Relaxed structures: P63/mmc ScAl3C3(0001) on R-3m Al4C3(0001)

2 cells of ScAl3C3(0001) on 2 of Al4C3(0001), with [2-1-10] along [1-210]; the film is strained by −0.4% and −0.4% in the plane and +0.3% along its normal. The learned potential PET-MAD placed the film on the substrate, for up to three pairs of terminations. DFT then relaxed up to 6 Å on each side of the interface, with the rest of the substrate held and the rest of the film rigid, and the same atoms of each slab alone.

The interface (42 Al, 36 C and 6 Sc atoms), relaxed in r2SCAN+rVV10:
84
Lattice="3.3304 0 0 0 5.7685 0 0 0 64" pbc="T T F"
Al 3.329 1.918 7.611
Al 1.663 4.802 7.611
C 1.663 2.879 7.847
C 3.329 5.763 7.847
Al 1.667 2.881 9.789
Al 0.002 5.765 9.789
C 0 1.919 10.796
C 1.665 4.804 10.796
Al 1.667 0.957 11.777
Al 0.001 3.841 11.777
C 1.665 0.961 13.686
C 0 3.846 13.686
Al 0 1.923 14.024
Al 1.665 4.807 14.024
Al 1.665 0.961 15.842
Al 0 3.846 15.842
C 0 1.923 16.179
C 1.665 4.807 16.179
Al 0 1.923 18.092
Al 1.665 4.807 18.092
C 1.665 0.961 19.083
C 0 3.846 19.083
Al 0 0 20.074
Al 1.665 2.884 20.074
C 0 0 21.986
C 1.665 2.884 21.986
Al 1.665 0.961 22.323
Al 0 3.846 22.323
Al 0 0 24.142
Al 1.665 2.884 24.142
C 1.665 0.961 24.479
C 0 3.846 24.479
Al 1.665 0.957 26.367
Al 0 3.859 26.411
C 0 0.001 27.368
C 1.665 2.874 27.385
Al 0 1.863 28.286
Al 1.665 4.952 28.477
Al 1.665 2.868 30.134
C 0 1.96 30.195
C 1.665 4.806 30.413
Al 0 0.178 31.014
Sc 0 3.605 32.147
C 0 5.604 33.081
C 1.665 2.798 33.37
Al 0 1.632 33.89
Al 1.665 4.87 33.92
Al 1.665 2.776 35.719
C 0 1.792 35.915
C 1.665 4.712 35.926
Al 0 5.657 36.115
Al 0 1.807 37.939
Al 1.665 4.691 37.939
C 1.666 2.77 38.654
C 0.001 5.654 38.654
Sc 1.665 0.846 40.111
Sc 0 3.73 40.111
C 0.001 1.808 41.569
C 1.666 4.693 41.569
Al 1.667 2.769 42.282
Al 0.001 5.653 42.282
Al 0 1.806 44.294
C 1.665 2.768 44.294
Al 1.665 4.69 44.294
C 0 5.652 44.294
Al 1.666 2.77 46.308
Al 0.001 5.654 46.308
C 0 1.807 47.02
C 1.666 4.691 47.02
Sc 1.666 0.847 48.479
Sc 0.001 3.731 48.479
C 1.666 2.768 49.937
C 0 5.652 49.937
Al 3.33 1.808 50.652
Al 1.665 4.692 50.652
C 3.329 1.8 52.623
Al 1.664 2.773 52.671
C 1.664 4.694 52.716
Al 3.329 5.644 52.719
Al 3.328 1.914 54.587
Al 1.663 4.581 54.834
C 1.663 2.666 55.238
C 3.329 5.758 55.438
Sc 1.661 0.989 56.488

The strained slab of P63/mmc ScAl3C3(0001) alone (18 Al, 18 C and 6 Sc atoms), relaxed in r2SCAN+rVV10:
42
Lattice="3.3304 0 0 0 5.7685 0 0 0 38.4" pbc="T T F"
Sc 0 3.858 7.002
C 1.665 2.859 8.003
C 0 5.564 8.242
Al 0 1.702 8.674
Al 1.665 4.791 8.895
C 0.001 1.812 10.781
Al 1.666 2.766 10.831
Al 0 5.655 10.812
C 1.666 4.686 10.874
Al 0.001 1.804 12.847
Al 1.666 4.688 12.847
C 1.667 2.767 13.562
C 0.001 5.651 13.562
Sc 1.666 0.843 15.019
Sc 0.001 3.727 15.019
C 0.001 1.806 16.477
C 1.667 4.69 16.477
Al 1.667 2.766 17.189
Al 0.002 5.65 17.189
Al 0.001 1.803 19.202
C 1.666 2.765 19.202
Al 1.666 4.687 19.202
C 0.001 5.649 19.202
Al 1.667 2.767 21.216
Al 0.002 5.651 21.216
C 0.001 1.804 21.928
C 1.666 4.688 21.928
Sc 1.667 0.844 23.387
Sc 0.002 3.728 23.387
C 1.666 2.765 24.845
C 0.001 5.649 24.845
Al 0 1.805 25.56
Al 1.665 4.689 25.56
C 3.33 1.796 27.53
Al 1.665 2.77 27.579
C 1.665 4.691 27.624
Al 0 5.641 27.627
Al 3.329 1.911 29.495
Al 1.664 4.578 29.741
C 1.663 2.663 30.146
C 3.33 5.755 30.345
Sc 1.662 0.986 31.396
